Relaxed structures from a DFT study of a free-standing (11-20) film of 4 cation layers cut from α (corundum, R-3c) Al2O3; indexed on a 4.8 × 4.8 × 13.0 Å cell, bare

They can include metastable forms, forms that only their symmetry keeps from distorting, and reference structures, such as a clean host or a free molecule. Many lattices were held, and may come from another functional. Learned potentials proposed many of the starting structures, and made any amorphous part.

A film (16 Al and 24 O atoms), relaxed in r2SCAN+rVV10:
40
Lattice="5.1177 0 0 0.7097 6.946 0 0 0 22.9" pbc="T T F"
O 0.886 0.113 7.034
O 3.126 4.354 6.99
O 0.285 2.752 7.091
Al 1.993 3.056 7.588
Al 4.757 1.066 7.806
Al 2.595 5.924 7.803
Al 4.709 4.275 7.901
O 4.481 6.184 8.234
O 3.055 1.87 8.399
O 1.284 4.349 8.64
O 0.215 1.572 9.433
O 3.855 4.113 9.566
O 2.455 6.28 9.615
Al 3.901 2.394 10.18
Al 4.235 5.908 10.164
Al 1.606 0.989 10.32
Al 1.981 4.543 10.297
O 3.409 0.672 10.907
O 2.077 2.771 10.893
O 5.639 5.245 11.153
O 3.071 5.187 11.75
O 4.63 2.784 11.896
O 0.864 0.668 11.963
Al 4.187 1.02 12.578
Al 1.284 2.464 12.58
Al 4.504 4.505 12.651
Al 1.656 5.908 12.694
O 1.179 4.142 13.309
O 4.977 6.283 13.316
O 2.736 1.743 13.436
O 5.294 1.745 14.157
O 3.748 4.166 14.363
O 2.413 6.249 14.394
Al 1.718 1.084 14.943
Al 3.75 2.399 14.939
Al 1.781 4.428 15.032
Al 4.375 5.984 15.025
O 3.363 0.692 15.66
O 2.106 2.784 15.667
O 5.629 5.196 15.91

A film (16 Al and 24 O atoms), relaxed in r2SCAN+rVV10:
40
Lattice="5.1177 0 0 0.7097 6.946 0 0 0 23" pbc="T T F"
O 3.09 5.209 7.018
O 0.809 0.69 7.271
O 4.662 2.782 7.271
Al 4.35 4.434 7.905
Al 1.83 5.984 7.905
Al 4.281 1.075 7.993
Al 1.19 2.397 7.993
O 1.198 4.168 8.557
O 4.983 6.249 8.557
O 2.736 1.736 8.784
O 5.294 1.736 9.492
O 3.746 4.143 9.619
O 2.435 6.275 9.619
Al 1.634 1.008 10.342
Al 3.838 2.463 10.342
Al 1.951 4.517 10.27
Al 4.23 5.901 10.27
O 3.417 0.672 11.008
O 2.054 2.8 11.008
O 5.649 5.209 11.206
O 3.091 5.209 11.794
O 0.859 0.672 11.992
O 4.613 2.8 11.992
Al 4.192 1.008 12.658
Al 1.279 2.463 12.659
Al 4.51 4.517 12.73
Al 1.672 5.901 12.73
O 1.188 4.143 13.382
O 4.994 6.275 13.382
O 2.736 1.736 13.508
O 0.177 1.736 14.216
O 3.757 4.168 14.443
O 2.424 6.249 14.443
Al 1.722 1.075 15.007
Al 3.749 2.396 15.007
Al 1.792 4.434 15.095
Al 4.39 5.984 15.095
O 3.368 0.69 15.729
O 2.104 2.782 15.729
O 0.532 5.209 15.982

A film (16 Al and 24 O atoms), relaxed in r2SCAN+rVV10:
40
Lattice="5.1177 0 0 0.7097 6.946 0 0 0 23" pbc="T T F"
O 3.608 2.591 7.038
O 3.123 5.365 7.011
O 0.859 0.918 7.165
Al 1.852 2.394 7.564
O 0.901 3.917 7.75
Al 4.225 4.208 7.669
Al 1.79 6.104 7.805
Al 4.363 1.184 8.021
O 5.141 6.339 8.5
O 2.713 1.624 8.967
O 5.237 1.783 9.498
O 3.701 4.124 9.522
O 2.424 6.228 9.572
Al 4.308 5.951 10.11
Al 1.574 1.029 10.294
Al 3.811 2.431 10.355
Al 2.075 4.574 10.45
O 3.395 0.624 11.046
O 2.049 2.834 11.04
O 5.632 5.188 11.141
O 3.079 5.214 11.836
O 0.846 0.673 11.985
O 4.594 2.802 12.004
Al 4.171 0.996 12.649
Al 1.264 2.457 12.667
Al 4.517 4.522 12.719
Al 1.679 5.938 12.781
O 1.181 4.153 13.382
O 5.004 6.27 13.386
O 2.729 1.733 13.519
O 0.183 1.738 14.223
O 3.753 4.175 14.449
O 2.429 6.259 14.465
Al 1.728 1.084 15.024
Al 3.756 2.398 15.005
Al 1.796 4.426 15.102
Al 4.395 5.98 15.105
O 3.38 0.69 15.735
O 2.111 2.781 15.741
O 0.537 5.203 15.989

A film (16 Al and 24 O atoms), relaxed in r2SCAN+rVV10:
40
Lattice="5.1177 0 0 0.7097 6.946 0 0 0 22.9" pbc="T T F"
O 3.165 4.363 6.989
O 0.903 0.111 7.051
O 0.319 2.751 7.113
Al 2.031 3.063 7.579
Al 4.779 1.072 7.82
Al 2.618 5.926 7.815
Al 4.737 4.279 7.916
O 4.498 6.186 8.259
O 3.092 1.877 8.381
O 1.323 4.37 8.625
O 0.214 1.545 9.466
O 3.889 4.107 9.581
O 2.478 6.284 9.641
Al 3.906 2.381 10.201
Al 4.255 5.929 10.186
Al 2.011 4.543 10.28
Al 1.597 0.976 10.369
O 2.076 2.776 10.856
O 3.392 0.691 10.957
O 0.55 5.279 11.142
O 3.08 5.147 11.758
O 4.647 2.79 11.943
O 0.845 0.704 12.044
Al 1.324 2.505 12.531
Al 1.62 5.883 12.62
Al 4.132 1.1 12.699
Al 4.494 4.498 12.714
O 1.152 4.143 13.259
O 4.86 6.32 13.319
O 2.707 1.936 13.434
O 2.307 6.057 14.275
O 4.947 1.604 14.519
O 4.251 4.241 14.641
Al 4.012 6.148 14.984
Al 3.26 2.409 15.08
Al 1.013 4.501 15.084
Al 0.89 0.418 15.321
O 2.602 0.729 15.787
O 2.018 3.37 15.849
O 5.584 6.063 15.911
